Relaxed structures: bilayer 3R-MoS2

The layers stand free in vacuum.

One layer alone (MoS2), relaxed in r2SCAN+rVV10:
3
Lattice="3.1735 0 0 -1.5867 2.7483 0 0 0 25.92" pbc="T T F"
S 0 0 14.513
Mo 1.587 0.916 16.068
S 0 0 17.624
